Relaxed point defects in Cu4Sn7S16 (R3m)

Each is one defect in a periodic cell, named by the atoms that it adds and removes. Nearby atoms may have rearranged, and its site needn't be the most stable one. Unless it was free, the lattice is the bulk crystal's, which may come from another functional.

One interstitial Co atom (CoCu12S48Sn21, charge +3), relaxed in r2SCAN:
82
Lattice="-11.0741 -6.3936 0 -11.0741 6.3936 0 -3.6914 -2.1312 -12.1199" pbc="T T T"
S -14.764 -6.313 -12.091
S -20.42 -3.275 -12.081
S -13.035 -3.291 -12.088
S -9.14 -3.295 -12.093
S -18.479 0.091 -12.085
S -12.828 3.125 -12.091
S -16.596 -3.23 -12.011
S -14.774 -0.021 -12.021
S -11.08 -0.004 -12.012
S -7.39 -0.022 -12.022
S -16.66 3.151 -12.009
S -22.155 -0.022 -11.867
Sn -16.572 -5.34 -10.605
Sn -13.021 -5.307 -10.557
Sn -22.163 -2.258 -10.554
Sn -14.768 -2.196 -10.581
Sn -7.405 -2.199 -10.583
Sn -16.665 1.056 -10.583
Sn -12.894 1.075 -10.603
Sn -9.271 1.069 -10.585
Sn -20.228 1.09 -10.545
S -14.8 -4.279 -9.054
S -11.089 2.079 -9.053
S -18.459 -4.329 -9.04
S -11.076 -4.342 -9.012
S -23.959 -1.062 -9.019
S -12.966 -1.059 -9.036
S -9.164 -1.064 -9.008
S -5.604 -1.058 -9.02
S -20.361 -1.05 -9.009
S -16.565 -1.034 -9.007
S -14.777 2.049 -9.021
S -18.449 2.119 -9.045
Cu -11.059 -2.153 -8.23
Cu -18.458 -2.129 -8.231
Cu -14.779 4.245 -8.226
Sn -22.18 -0.032 -7.478
Sn -14.724 -0.026 -7.481
Sn -7.372 0.031 -7.483
S -14.776 -2.051 -5.954
S -12.991 1.029 -5.953
S -9.152 0.995 -5.955
S -5.593 0.999 -5.951
S -12.832 -5.367 -5.945
S -22.128 -2.055 -5.944
S -18.448 -2.127 -5.913
S -11.055 -2.146 -5.912
S -14.771 4.245 -5.909
S -7.37 -2.194 -5.811
S -20.24 1.09 -5.826
S -16.646 1.089 -5.815
Co -18.446 2.126 -4.61
Sn -11.094 -4.307 -4.402
Sn -20.34 -1.079 -4.403
Sn -16.556 -1.081 -4.4
Sn -12.909 -1.072 -4.43
Sn -9.205 -1.03 -4.4
Sn -5.54 -1.027 -4.398
Sn -14.722 2.087 -4.4
Sn -7.372 2.125 -4.431
Sn -12.911 5.322 -4.418
S -9.01 -3.323 -3.212
S -18.445 0.239 -3.217
S -16.785 3.083 -3.186
S -16.697 -3.127 -2.932
S -12.78 -3.145 -2.923
S -11.045 -0.12 -2.936
S -3.703 -0.128 -2.925
S -22.164 -0.022 -2.908
S -14.73 -0.023 -2.91
S -7.374 0.021 -2.906
S -13.037 3.239 -2.92
S -9.11 3.269 -2.928
Cu -14.738 -4.257 -2.567
Cu -11.058 2.141 -2.564
Cu -18.434 2.133 -1.906
Cu -18.419 -2.492 -1.39
Cu -3.493 -2.018 -1.378
Cu -11.317 -1.927 -1.383
Cu -7.399 -0.086 -0.213
Cu -14.827 0 -0.157
Cu -22.128 -0.011 -0.148

One interstitial Co atom (CoCu12S48Sn21, charge +1, atomic moments summing to 2 μB), relaxed in r2SCAN:
82
Lattice="-11.0741 -6.3936 0 -11.0741 6.3936 0 -3.6914 -2.1312 -12.1199" pbc="T T T"
S -14.771 -6.228 -12.115
S -12.993 -3.208 -12.054
S -9.146 -3.214 -12.08
S -11.081 0.117 -12.054
S -18.444 0.16 -12.107
S -12.856 3.174 -12.052
S -11.07 -6.387 -11.994
S -20.372 -3.215 -12.039
S -16.589 -3.195 -11.979
S -5.557 -3.187 -11.975
S -14.768 0.017 -11.995
S -7.381 0.021 -12.003
Sn -16.574 -5.306 -10.562
Sn -12.981 -5.266 -10.594
Sn -9.165 -5.262 -10.605
Sn -22.156 -2.187 -10.574
Sn -14.745 -2.156 -10.568
Sn -7.407 -2.151 -10.576
Sn -16.648 1.096 -10.557
Sn -12.893 1.112 -10.577
Sn -9.266 1.11 -10.581
S -14.763 -4.253 -9.059
S -7.395 -4.246 -9.059
S -11.082 2.139 -9.059
S -12.858 -7.402 -9.032
S -18.462 -4.321 -9.005
S -11.06 -4.317 -9.039
S -20.343 -1.014 -9.047
S -16.571 -1.021 -9.015
S -12.981 -1.013 -9.009
S -9.183 -1.019 -9.021
S -5.589 -1.025 -9.021
S -14.771 2.078 -9
Cu -11.076 -2.129 -8.262
Cu -3.675 -2.113 -8.262
Cu -18.465 -2.123 -8.241
Sn -22.116 0.005 -7.451
Sn -14.786 0.002 -7.42
Sn -7.382 0.016 -7.427
S -22.125 -2.063 -5.961
S -12.823 -5.366 -5.944
S -18.455 -2.148 -5.92
S -14.788 -2.069 -5.945
S -11.07 -2.143 -5.942
S -7.376 -2.099 -5.869
S -12.996 1.026 -5.929
S -9.174 1.025 -5.93
S -5.588 1.032 -5.933
S -14.765 4.249 -5.944
S -20.275 1.031 -5.839
S -16.631 1.035 -5.819
Co -7.37 -4.164 -4.736
Sn -12.908 5.308 -4.457
Sn -11.078 -4.289 -4.391
Sn -20.325 -1.115 -4.385
Sn -16.585 -1.114 -4.369
Sn -12.929 -1.088 -4.448
Sn -9.229 -1.039 -4.387
Sn -5.527 -1.033 -4.391
Sn -14.745 2.104 -4.376
Sn -7.379 2.102 -4.412
S -9.085 -3.294 -3.191
S -16.739 3.106 -3.184
S -12.84 -3.169 -2.961
S -12.99 3.232 -2.951
S -16.683 -3.196 -2.934
S -18.46 -0.19 -2.901
S -11.09 -0.175 -2.906
S -3.667 -0.167 -2.916
S -22.168 -0.035 -2.919
S -14.74 -0.037 -2.909
S -7.379 0.007 -2.902
S -9.156 3.195 -2.946
Cu -14.754 -4.322 -2.705
Cu -11.079 2.066 -2.707
Cu -18.438 1.931 -2.109
Cu -18.463 -2.242 -1.478
Cu -11.465 -2.001 -1.397
Cu -14.38 4.398 -1.388
Cu -11.048 -6.318 -0.197
Cu -7.379 0.025 -0.12
Cu -14.792 0.069 -0.138

One interstitial Co atom (CoCu12S48Sn21, charge -1), loosely relaxed in r2SCAN:
82
Lattice="-11.0741 -6.3936 0 -11.0741 6.3936 0 -3.6914 -2.1312 -12.1199" pbc="T T T"
S -14.751 -6.282 -12.032
S -9.104 -3.253 -12.009
S -20.362 -3.243 -12.01
S -16.551 -3.232 -11.967
S -12.987 -3.231 -12.011
S -18.44 0.126 -12.009
S -11.072 0.06 -11.969
S -12.814 3.148 -12.031
S -22.114 0.018 -11.939
S -14.764 0.02 -11.941
S -7.365 -0.015 -11.939
S -16.65 3.171 -11.933
Sn -12.927 -5.295 -10.551
Sn -22.121 -2.159 -10.551
Sn -16.559 -5.327 -10.515
Sn -14.746 -2.161 -10.523
Sn -7.387 -2.166 -10.485
Sn -20.258 1.088 -10.517
Sn -16.64 1.075 -10.487
Sn -12.889 1.108 -10.516
Sn -9.245 1.093 -10.524
S -12.837 -7.411 -8.979
S -18.448 -4.351 -8.96
S -14.741 -4.269 -9.03
S -11.077 -4.298 -8.977
S -20.331 -1.053 -8.978
S -16.562 -1.057 -8.967
S -12.987 -1.016 -8.957
S -9.198 -1.03 -8.967
S -5.552 -1.026 -8.962
S -14.738 2.094 -8.961
S -11.065 2.15 -9.025
S -18.459 2.127 -8.861
Cu -18.453 -2.155 -8.228
Cu -11.09 -2.124 -8.221
Cu -14.725 4.284 -8.217
Sn -22.133 0.007 -7.368
Sn -14.78 0.004 -7.348
Sn -7.385 -0.019 -7.349
Co -7.393 -4.269 -6.626
S -12.867 -5.364 -5.885
S -9.181 -5.3 -5.944
S -18.455 -2.173 -5.914
S -7.387 -2.197 -5.933
S -14.779 -2.071 -5.866
S -11.111 -2.11 -5.908
S -3.673 -2.121 -5.911
S -12.985 1.033 -5.863
S -9.182 1.02 -5.863
S -5.599 1.023 -5.861
S -16.668 1.096 -5.937
S -11.079 4.326 -5.883
Sn -11.073 -4.253 -4.368
Sn -20.292 -1.067 -4.369
Sn -16.638 -1.064 -4.355
Sn -12.954 -1.054 -4.364
Sn -9.243 -1.088 -4.351
Sn -1.83 -1.056 -4.381
Sn -14.786 2.142 -4.352
Sn -7.391 2.098 -4.366
Sn -5.538 -1.09 -4.349
Cu -7.397 -4.268 -3.879
S -9.228 -3.213 -3.002
S -18.468 0.014 -3
S -16.645 3.174 -3.012
S -11.087 -6.401 -2.873
S -12.847 -3.153 -2.911
S -16.727 -3.141 -2.883
S -11.085 -0.129 -2.877
S -3.692 -0.119 -2.889
S -14.775 -0.004 -2.867
S -7.391 -0.005 -2.862
S -9.157 3.238 -2.913
S -13.026 3.256 -2.895
Cu -14.791 -4.272 -2.712
Cu -11.096 2.114 -2.716
Cu -18.506 -2.392 -1.369
Cu -11.304 -2.06 -1.362
Cu -3.416 -1.973 -1.351
Cu -22.116 0.016 -0.173
Cu -14.768 0.034 -0.118
Cu -7.347 -0.03 -0.129

One interstitial Co atom (CoCu12S48Sn21, atomic moments summing to 1.2 μB), relaxed in r2SCAN:
82
Lattice="-11.0741 -6.3936 0 -11.0741 6.3936 0 -3.6914 -2.1312 -12.1199" pbc="T T T"
S -9.157 -3.188 -12.057
S -11.078 0.141 -12.052
S -18.441 0.185 -12.116
S -11.069 -6.371 -11.993
S -23.927 -3.197 -12.047
S -20.372 -3.199 -12.041
S -16.593 -3.177 -11.969
S -12.986 -3.187 -12.043
S -5.554 -3.175 -11.969
S -14.764 0.034 -11.983
S -7.379 0.038 -11.991
Sn -16.574 -5.294 -10.551
Sn -12.979 -5.25 -10.595
Sn -9.165 -5.245 -10.599
Sn -22.151 -2.169 -10.565
Sn -14.741 -2.14 -10.561
Sn -7.405 -2.136 -10.566
Sn -16.642 1.108 -10.551
Sn -12.893 1.134 -10.571
Sn -9.262 1.128 -10.574
S -14.76 -4.243 -9.052
S -7.393 -4.239 -9.055
S -20.325 -1.004 -9.056
S -11.078 2.154 -9.05
S -12.872 -7.39 -9.038
S -18.464 -4.308 -8.993
S -11.068 -4.303 -9.04
S -16.584 -1.016 -9.026
S -12.962 -1.001 -9.012
S -9.197 -1.008 -9.022
S -5.572 -1.015 -9.018
S -14.768 2.096 -8.997
Cu -18.467 -2.11 -8.275
Cu -11.081 -2.127 -8.297
Cu -3.671 -2.105 -8.292
Sn -22.125 0.001 -7.44
Sn -14.777 -0.005 -7.417
Sn -7.386 0.009 -7.412
S -11.073 -2.158 -5.956
S -22.126 -2.098 -5.953
S -14.759 4.241 -5.956
S -12.862 -5.365 -5.927
S -18.457 -2.162 -5.935
S -14.782 -2.098 -5.939
S -7.371 -2.134 -5.856
S -12.972 1.023 -5.917
S -9.196 1.017 -5.911
S -5.571 1.021 -5.916
S -20.246 1.018 -5.83
S -16.655 1.024 -5.823
Co -7.379 -4.187 -4.679
Sn -12.928 -1.098 -4.46
Sn -12.903 5.301 -4.467
Sn -11.076 -4.307 -4.405
Sn -20.329 -1.126 -4.395
Sn -16.587 -1.127 -4.385
Sn -9.23 -1.061 -4.391
Sn -5.529 -1.053 -4.391
Sn -14.756 2.09 -4.395
Sn -7.381 2.088 -4.416
S -9.103 -3.301 -3.162
S -16.731 3.096 -3.161
S -12.848 -3.185 -2.973
S -12.984 3.214 -2.975
S -16.681 -3.203 -2.94
S -18.46 -0.197 -2.907
S -11.093 -0.194 -2.904
S -3.667 -0.193 -2.906
S -22.163 -0.042 -2.911
S -14.745 -0.046 -2.917
S -7.383 -0.012 -2.896
S -9.156 3.188 -2.943
Cu -14.761 -4.341 -2.759
Cu -11.077 2.051 -2.782
Cu -18.445 1.923 -2.09
Cu -18.453 -2.253 -1.48
Cu -11.53 -2.02 -1.41
Cu -14.311 4.369 -1.406
Cu -11.046 -6.303 -0.203
Cu -14.793 0.089 -0.14
Cu -7.381 0.052 -0.082
S -11.078 -4.076 -0.001

One interstitial Co atom (CoCu12S48Sn21, charge +2, atomic moments summing to 1.1 μB), relaxed in r2SCAN:
82
Lattice="-11.0741 -6.3936 0 -11.0741 6.3936 0 -3.6914 -2.1312 -12.1199" pbc="T T T"
S -14.754 -6.228 -12.117
S -23.908 -3.22 -12.067
S -12.988 -3.208 -12.069
S -9.12 -3.213 -12.095
S -11.068 0.127 -12.066
S -18.442 0.168 -12.099
S -11.062 -6.385 -11.984
S -20.352 -3.201 -12.023
S -16.569 -3.19 -11.985
S -5.552 -3.189 -11.99
S -14.761 0.022 -11.989
S -7.37 0.028 -11.996
Sn -16.563 -5.298 -10.559
Sn -12.967 -5.255 -10.594
Sn -9.162 -5.254 -10.592
Sn -22.141 -2.181 -10.562
Sn -14.738 -2.149 -10.571
Sn -7.381 -2.144 -10.578
Sn -16.636 1.106 -10.558
Sn -12.888 1.112 -10.573
Sn -9.253 1.119 -10.577
S -14.752 -4.245 -9.066
S -7.383 -4.236 -9.068
S -11.076 2.133 -9.067
S -12.854 -7.397 -9.042
S -18.451 -4.319 -9
S -11.054 -4.312 -9.034
S -20.336 -1.007 -9.039
S -16.57 -1.019 -9.02
S -12.975 -1.01 -9.015
S -9.176 -1.021 -9.04
S -5.583 -1.02 -9.016
S -14.768 2.084 -8.999
Cu -11.066 -2.12 -8.263
Cu -3.668 -2.108 -8.258
Cu -18.459 -2.121 -8.23
Sn -22.116 0.005 -7.447
Sn -14.793 0.004 -7.427
Sn -7.383 0.016 -7.429
S -22.136 -2.071 -5.97
S -12.832 -5.366 -5.949
S -18.458 -2.166 -5.907
S -14.791 -2.071 -5.948
S -11.081 -2.147 -5.937
S -7.386 -2.102 -5.878
S -13.008 1.022 -5.923
S -9.181 1.017 -5.928
S -5.594 1.029 -5.915
S -14.766 4.248 -5.934
S -20.269 1.025 -5.833
S -16.645 1.031 -5.815
Co -7.379 -4.166 -4.739
Sn -12.908 5.309 -4.46
Sn -11.081 -4.305 -4.396
Sn -20.341 -1.128 -4.393
Sn -16.587 -1.124 -4.372
Sn -12.938 -1.094 -4.444
Sn -9.236 -1.049 -4.395
Sn -5.544 -1.046 -4.398
Sn -14.763 2.092 -4.375
Sn -7.394 2.093 -4.401
S -9.087 -3.304 -3.189
S -16.753 3.101 -3.18
S -9.183 3.185 -2.957
S -16.697 -3.197 -2.911
S -12.826 -3.173 -2.948
S -18.469 -0.213 -2.886
S -11.1 -0.172 -2.907
S -3.683 -0.157 -2.921
S -22.172 -0.042 -2.913
S -14.748 -0.044 -2.903
S -7.388 0 -2.894
S -13.03 3.238 -2.931
Cu -11.113 2.073 -2.689
Cu -14.75 -4.311 -2.626
Cu -18.447 1.912 -2.103
Cu -18.472 -2.192 -1.449
Cu -11.393 -2.026 -1.401
Cu -14.485 4.402 -1.395
Cu -11.039 -6.324 -0.257
Cu -7.366 0.028 -0.235
Cu -14.774 0.076 -0.15

One interstitial C atom (CCu12S48Sn21, charge +2), loosely relaxed in r2SCAN:
82
Lattice="-11.0741 -6.3936 0 -11.0741 6.3936 0 -3.6914 -2.1312 -12.1199" pbc="T T T"
S -20.373 -3.264 -12.07
S -16.538 -3.288 -12.112
S -12.998 -3.255 -12.055
S -14.742 0 -12.056
S -12.829 3.156 -12.06
S -11.093 -6.39 -12.032
S -14.783 -6.287 -12.039
S -9.168 -3.115 -11.952
S -5.599 -3.109 -11.951
S -11.053 0.112 -12.036
S -7.382 -0.034 -11.905
Sn -16.606 -5.301 -10.555
Sn -12.994 -5.301 -10.556
Sn -9.243 -5.253 -10.623
Sn -22.13 -2.189 -10.594
Sn -14.794 -2.197 -10.635
Sn -16.614 1.135 -10.644
Sn -12.856 1.097 -10.579
Sn -9.235 1.096 -10.544
Sn -7.382 -2.128 -10.384
S -14.802 -4.25 -9.081
S -12.982 -1.062 -9.067
S -20.34 -1.025 -9.082
S -16.604 -1.036 -9.122
S -18.466 2.043 -9.094
S -11.06 2.129 -9.075
S -11.078 -4.352 -9.019
S -18.459 -4.335 -8.967
S -23.923 -1.042 -9.021
S -14.767 2.034 -9.045
S -9.19 -1.025 -8.91
S -5.569 -1.022 -8.923
Cu -18.477 -2.141 -8.265
Cu -14.732 4.229 -8.261
Cu -11.105 -2.168 -8.244
Sn -14.778 -0.096 -7.481
Sn -22.137 -0.038 -7.394
Sn -7.377 -0.004 -7.33
S -14.779 -2.128 -5.966
S -16.602 0.959 -6.018
S -12.933 0.951 -6.02
S -12.85 -5.373 -5.938
S -18.51 -2.172 -5.928
S -11.027 -2.177 -5.918
S -20.336 0.98 -5.918
S -9.186 0.99 -5.859
S -5.596 1.033 -5.877
S -14.752 4.225 -5.931
S -11.077 4.266 -5.863
S -7.37 -2.113 -5.818
Sn -14.759 1.968 -4.648
Sn -16.639 -1.134 -4.451
Sn -12.901 -1.134 -4.452
Sn -11.02 -4.313 -4.394
Sn -20.312 -1.083 -4.354
Sn -5.543 -1.041 -4.392
Sn -1.832 -1.035 -4.435
Sn -9.218 -1.092 -4.319
Sn -7.436 2.095 -4.346
Cu -14.77 -4.207 -3.001
S -12.812 -3.187 -2.978
S -14.771 -0.107 -2.992
S -3.679 -0.015 -3.007
S -16.721 -3.172 -2.945
S -9.263 -3.197 -2.893
S -18.426 -0.125 -2.925
S -11.109 -0.142 -2.908
S -22.161 -0.037 -2.88
S -9.203 3.227 -2.894
S -7.378 -0.036 -2.846
S -13.267 3.045 -2.79
S -16.265 3.051 -2.793
Cu -18.389 2.076 -2.263
Cu -11.117 2.061 -2.275
C -14.768 3.184 -1.765
Cu -11.054 -2.152 -1.455
Cu -18.454 -2.092 -1.438
Cu -3.689 -1.292 -1.22
Cu -14.767 -0.105 -0.561
S -14.768 2.157 -0.273
Cu -11.028 -6.361 -0.132
Cu -7.429 0.037 -0.138

One interstitial C atom (CCu12S48Sn21, charge +4), relaxed in r2SCAN:
82
Lattice="-11.0741 -6.3936 0 -11.0741 6.3936 0 -3.6914 -2.1312 -12.1199" pbc="T T T"
S -12.971 -3.298 -12.059
S -16.509 -3.244 -12.096
S -14.799 -6.372 -12.038
S -18.462 -6.348 -12.036
S -20.392 -3.26 -12.049
S -22.181 -0.055 -12.029
S -14.734 -0.046 -12.002
S -11.044 0.042 -12.025
S -18.454 0.093 -12.018
S -12.889 3.095 -12.044
Cu -14.813 4.2 -11.963
S -9.113 -3.291 -11.943
S -16.738 3.105 -11.894
Sn -12.997 -5.371 -10.595
Sn -16.561 -5.285 -10.592
Sn -22.198 -2.239 -10.603
Sn -14.727 -2.226 -10.599
Sn -7.398 -1.979 -10.617
Sn -20.365 0.956 -10.597
Sn -16.561 0.956 -10.583
Sn -12.855 1.032 -10.578
Sn -9.28 1.103 -10.538
S -14.763 -4.291 -9.073
S -20.372 -1.13 -9.052
S -11.097 2.106 -9.05
S -18.445 -4.352 -9.018
S -11.083 -4.367 -9.045
S -23.957 -1.075 -9.009
S -16.554 -1.129 -9.049
S -12.966 -1.075 -9.008
S -9.159 -1.047 -8.976
S -5.609 -1.042 -8.992
S -14.772 2.031 -9.031
S -18.469 1.858 -8.664
Cu -18.464 -2.178 -8.254
Cu -11.048 -2.185 -8.264
Cu -14.803 4.215 -8.245
Sn -22.14 -0.045 -7.521
Sn -14.788 -0.034 -7.515
Sn -7.356 0.019 -7.37
C -18.462 1.211 -7.059
S -19.945 1.031 -6.194
S -16.975 1.046 -6.196
S -12.716 -5.296 -5.96
S -13.143 1.108 -5.951
S -18.441 -2.203 -5.922
S -11.09 -2.115 -5.937
S -3.665 -2.113 -5.915
S -22.061 -2.014 -5.936
S -14.847 -1.993 -5.918
S -7.364 -2.042 -5.898
S -9.17 1.048 -5.917
S -5.546 1.047 -5.902
Sn -20.244 -1.175 -4.36
Sn -12.957 -0.997 -4.429
Sn -9.213 -1.042 -4.43
Sn -5.527 -1.035 -4.399
Sn -1.789 -0.997 -4.417
Sn -7.363 2.053 -4.376
Sn -11.202 -4.133 -4.282
Sn -16.66 -1.165 -4.326
Sn -14.624 2.274 -4.238
S -5.464 -3.148 -2.953
S -11.084 -0.086 -2.979
S -22.046 0.057 -3.012
S -14.841 0.058 -2.953
S -16.71 -3.189 -2.881
S -12.926 -3.067 -2.908
S -9.321 -3.136 -2.949
S -18.461 -0.101 -2.93
S -3.656 -0.122 -2.909
S -7.373 -0.041 -2.879
S -9.1 3.204 -2.903
S -12.887 3.337 -2.88
Cu -18.465 2.125 -2.79
Cu -11.033 2.12 -2.837
Cu -14.78 -4.296 -2.681
Cu -10.965 -1.977 -1.458
Cu -18.404 -2.232 -1.395
Cu -3.778 -2.017 -1.355
Cu -14.768 -0.002 -0.184
Cu -7.341 -0.057 -0.141

One interstitial C atom (CCu12S48Sn21), loosely relaxed in r2SCAN:
82
Lattice="-11.0741 -6.3936 0 -11.0741 6.3936 0 -3.6914 -2.1312 -12.1199" pbc="T T T"
S -14.743 -6.254 -12.063
S -14.798 -0.004 -12.06
S -7.354 -0.002 -12.065
S -18.475 0.127 -12.058
S -16.682 -3.159 -12
S -13.051 -3.202 -12.029
S -9.114 -3.208 -12.039
S -11.072 -0.052 -12.031
S -16.545 3.222 -12.019
S -11.075 -6.292 -11.938
Sn -16.606 -5.253 -10.604
Sn -14.843 -2.126 -10.593
Sn -7.31 -2.137 -10.623
Sn -16.624 1.135 -10.6
Sn -12.981 -5.237 -10.542
Sn -9.167 -5.232 -10.547
Sn -12.849 1.072 -10.549
Sn -9.303 1.075 -10.545
Sn -22.15 -2.054 -10.278
S -14.808 -4.194 -9.073
S -7.347 -4.188 -9.076
S -18.447 -4.286 -8.972
S -11.07 -4.292 -8.956
S -16.561 -0.987 -8.982
S -12.988 -1.023 -8.99
S -9.163 -1.043 -9.009
S -5.586 -0.994 -9.026
S -14.799 2.105 -8.959
S -12.915 -7.342 -8.911
S -20.299 -0.943 -8.919
S -11.077 2.227 -8.933
Cu -18.397 -2.136 -8.193
Cu -11.086 -2.104 -8.221
Cu -3.745 -2.135 -8.206
Sn -14.768 0.019 -7.396
Sn -7.388 -0.009 -7.439
Sn -11.058 -6.317 -7.318
S -5.582 1.013 -5.96
S -12.873 -5.32 -5.866
S -18.455 -2.104 -5.887
S -14.736 -2.073 -5.912
S -11.058 -2.136 -5.911
S -7.379 -2.065 -5.926
S -3.707 -2.14 -5.912
S -9.192 1.014 -5.946
S -12.991 1.051 -5.894
S -11.1 4.329 -5.911
S -20.31 1.04 -5.815
S -16.588 1.009 -5.821
Sn -7.39 2.079 -4.488
Sn -11.067 -4.259 -4.351
Sn -20.367 -1.117 -4.357
Sn -16.539 -1.12 -4.37
Sn -12.892 -1.064 -4.393
Sn -9.211 -1.066 -4.394
Sn -5.553 -1.057 -4.389
Sn -1.874 -1.065 -4.381
Sn -14.776 2.127 -4.37
S -16.661 -3.241 -2.984
S -9.177 3.152 -2.961
S -11.103 -6.392 -2.889
S -12.814 -3.135 -2.891
S -9.303 -3.128 -2.904
S -5.455 -3.126 -2.905
S -11.07 -0.132 -2.888
S -3.694 -0.124 -2.883
S -14.74 -0.005 -2.894
S -7.39 0.001 -2.91
S -13.026 3.248 -2.904
Cu -14.709 -4.295 -2.554
S -18.461 0.008 -2.64
Cu -11.131 2.089 -2.567
Cu -7.376 -4.13 -2.31
Cu -7.355 3.509 -1.585
Cu -10.969 -2.166 -1.45
Cu -3.813 -2.188 -1.457
C -18.464 -0.933 -1.119
Cu -10.965 -6.292 -0.571
Cu -14.884 0.084 -0.57
Cu -7.392 -0.113 -0.332
S -19.942 -0.865 -0.1
S -16.974 -0.876 -0.101

One interstitial C atom (CCu12S48Sn21, charge -2), relaxed in r2SCAN:
82
Lattice="-11.0741 -6.3936 0 -11.0741 6.3936 0 -3.6914 -2.1312 -12.1199" pbc="T T T"
S -11.07 -6.391 -11.996
S -14.713 -6.288 -11.995
S -16.506 -3.296 -12.014
S -23.874 -3.205 -11.991
S -14.755 -0.003 -11.951
S -7.379 0.009 -11.951
S -11.107 0.14 -12.018
S -20.33 -3.265 -11.949
S -12.993 -3.189 -11.949
Sn -20.168 1.139 -10.786
Sn -16.717 1.133 -10.762
Sn -7.372 -2.255 -10.749
Sn -16.554 -5.365 -10.515
Sn -12.909 -5.269 -10.496
Sn -22.09 -2.152 -10.495
Sn -14.826 -2.155 -10.491
Sn -9.278 1.025 -10.495
Sn -12.921 1.131 -10.515
C -18.447 2.134 -9.676
S -12.825 -7.405 -8.968
S -18.453 -4.356 -8.97
S -14.765 -4.267 -9.004
S -11.012 -4.297 -8.987
S -9.185 -1.083 -8.969
S -5.591 -1.076 -8.973
S -20.3 -0.995 -8.986
S -16.605 -1.015 -8.97
S -12.999 -1.016 -8.968
S -14.806 2.085 -8.978
S -11.077 2.133 -9.005
Cu -18.466 -2.177 -8.197
Cu -11.119 -2.12 -8.196
Cu -14.723 4.278 -8.241
S -18.458 2.118 -8.043
Sn -10.989 -6.344 -7.406
Sn -7.394 -0.057 -7.406
Sn -14.821 0.022 -7.403
S -12.838 -5.358 -5.932
S -18.469 -2.12 -5.897
S -14.79 -2.074 -5.921
S -11.071 -2.149 -5.896
S -22.132 -2.046 -5.932
S -12.996 1.017 -5.912
S -9.191 1.015 -5.921
S -5.619 1.025 -5.916
S -14.792 4.244 -5.934
S -9.271 -5.352 -5.801
S -7.412 -2.078 -5.837
S -16.579 1.017 -5.832
Sn -1.849 -1.069 -4.467
Sn -16.607 -1.085 -4.361
Sn -12.947 -1.091 -4.407
Sn -9.243 -1.052 -4.36
Sn -5.567 -1.062 -4.383
Sn -14.776 2.103 -4.375
Sn -7.419 2.121 -4.407
Sn -11.091 -4.282 -4.335
Sn -20.325 -1.071 -4.336
Cu -14.8 -4.274 -2.978
S -12.89 -3.172 -2.951
S -3.689 -0.093 -2.992
Cu -11.105 2.11 -2.978
S -9.193 3.211 -2.951
S -13.003 3.25 -2.987
S -16.725 -3.172 -2.923
S -5.471 -3.155 -2.927
S -9.341 -3.132 -2.858
S -18.457 -0.128 -2.856
S -11.11 -0.11 -2.919
S -22.183 -0.023 -2.878
S -14.759 -0.05 -2.872
S -7.42 0.03 -2.874
Cu -7.403 -4.273 -2.582
Cu -3.686 -2.08 -1.558
Cu -10.895 -2.051 -1.305
Cu -18.3 -1.996 -1.305
Cu -14.725 -0.103 -0.311
Cu -7.453 0.086 -0.307
Cu -10.989 -6.345 -0.228
S -1.855 -1.069 -0.128
S -5.52 -1.043 -0.135
S -14.739 2.135 -0.147

One interstitial C atom (CCu12S48Sn21, charge -1, atomic moments summing to 0.7 μB), relaxed in r2SCAN:
82
Lattice="-11.0741 -6.3936 0 -11.0741 6.3936 0 -3.6914 -2.1312 -12.1199" pbc="T T T"
S -16.455 -3.196 -12.053
S -11.018 0.144 -12.105
S -14.881 -6.113 -12.015
S -20.183 -3.28 -12.031
S -12.879 -3.205 -11.962
S -14.743 0.011 -12.049
S -16.485 3.264 -12.006
S -18.409 -6.36 -11.95
Sn -7.302 -2.16 -10.629
Sn -14.712 -2.093 -10.591
Sn -9.232 1.035 -10.58
Sn -20.251 1.084 -10.615
Sn -16.566 1.12 -10.643
Sn -16.622 -5.194 -10.496
Sn -12.805 1.138 -10.467
Sn -13.003 -5.289 -10.433
Sn -21.874 -2.244 -10.342
S -18.422 2.14 -9.165
S -18.454 -4.312 -8.967
S -14.787 -4.166 -9.022
S -9.154 -1.08 -9.028
S -16.533 -1.012 -9.035
S -12.957 -0.975 -8.981
S -5.611 -0.99 -8.988
S -12.94 -7.405 -8.917
S -11.119 -4.299 -8.94
S -10.866 2.034 -8.904
S -14.849 2.124 -8.929
S -20.258 -0.997 -8.824
Cu -18.359 -2.138 -8.203
Cu -11.096 -2.101 -8.236
Cu -3.776 -2.059 -8.182
Sn -11.123 -6.383 -7.383
Sn -7.415 -0.031 -7.402
Sn -14.805 0.051 -7.414
S -14.786 -2.054 -5.963
S -12.928 -5.374 -5.917
S -9.326 -5.372 -5.882
S -18.496 -2.175 -5.924
S -3.745 -2.158 -5.897
S -11.112 -2.135 -5.932
S -7.432 -2.096 -5.912
S -16.609 1.016 -5.914
S -13.003 1.034 -5.9
S -9.216 0.997 -5.922
S -5.647 1.008 -5.892
S -11.13 4.309 -5.926
Sn -16.639 -1.102 -4.468
Sn -11.15 -4.298 -4.396
Sn -20.374 -1.099 -4.394
Sn -12.961 -1.086 -4.392
Sn -9.279 -1.091 -4.41
Sn -5.592 -1.086 -4.393
Sn -1.89 -1.085 -4.403
Sn -14.803 2.089 -4.388
Sn -7.459 2.096 -4.381
Cu -14.825 -4.318 -3.009
S -16.719 -3.176 -2.986
S -12.939 -3.187 -2.993
S -18.449 -0.16 -2.993
S -16.615 3.193 -2.963
S -9.231 3.204 -2.956
S -11.151 -6.425 -2.925
S -9.39 -3.159 -2.936
S -11.111 -0.136 -2.909
S -3.744 -0.133 -2.947
S -14.817 -0.042 -2.907
S -7.441 -0.038 -2.892
S -13.081 3.238 -2.916
Cu -18.542 2.079 -2.806
Cu -11.158 2.099 -2.669
Cu -14.995 4.072 -1.471
Cu -18.123 -2.084 -1.378
Cu -10.814 -1.939 -1.309
C -20.1 0.652 -0.586
Cu -14.632 0.042 -0.404
Cu -7.286 0.06 -0.34
Cu -10.929 -6.138 -0.218
S -20.028 -0.973 -0.175
S -18.951 1.811 -0.12
S -5.364 -1.025 -0.016
S -14.655 2.239 -0.001
